Relaxed surfaces of KCB4N3 (P63/mmc)

Miller indices refer to the conventional cell with roughly a = 5.1 Å, c = 10.8 Å. A slab's termination, or an adsorbate's site, needn't be the most stable one. Unless it was free, the lattice is the bulk crystal's, which may come from another functional.

A (0001) slab (16 B, 4 C, 4 K and 12 N atoms), relaxed in r2SCAN:
36
Lattice="5.1183 0 0 0 8.8651 0 0 0 26.2131" pbc="T T F"
K 0 0.213 8.126
B 2.559 5.922 10.315
C 2.559 7.412 10.348
C 0 2.973 10.398
N 2.559 2.977 10.442
B 1.283 3.715 10.363
B 3.835 3.715 10.363
N 1.284 5.189 10.359
N 3.835 5.189 10.359
B 0 5.921 10.39
B 2.559 1.508 10.545
N 0 7.415 10.481
B 1.285 8.144 10.5
B 3.834 8.144 10.5
N 1.276 0.757 10.587
N 3.843 0.757 10.587
B 0 1.512 10.569
K 2.559 4.47 13.001
K 0 8.827 13.213
B 2.559 2.92 15.645
N 1.284 3.675 15.626
N 3.835 3.675 15.626
B 0 2.925 15.668
B 1.274 5.154 15.713
B 3.844 5.154 15.713
N 2.559 5.883 15.732
N 0 1.455 15.771
C 2.559 1.46 15.815
B 2.559 7.376 15.823
B 1.276 0.718 15.85
B 3.842 0.718 15.85
C 0 5.885 15.865
B 0 7.375 15.898
N 1.275 8.108 15.854
N 3.843 8.108 15.854
K 2.559 4.219 18.087

A (0001) slab (8 B, 2 C, 2 K and 6 N atoms), relaxed in r2SCAN with the first 9 atoms held:
18
Lattice="5.1183 0 0 -2.5591 4.4325 0 0 0 23.5498" pbc="T T F"
N 1.275 0.736 10.443
N 3.843 0.736 10.443
B 0 1.479 10.443
B 2.559 1.478 10.443
C 0 2.955 10.443
N 2.559 2.96 10.443
B -1.278 3.693 10.443
B 1.278 3.693 10.443
K 0 0 13.107
K 0 0 7.857
B 1.269 0.732 15.716
B 3.85 0.732 15.716
N 0 1.471 15.68
C 2.559 1.478 15.671
B 0 2.955 15.695
B 2.559 2.968 15.716
N -1.285 3.697 15.68
N 1.285 3.697 15.68
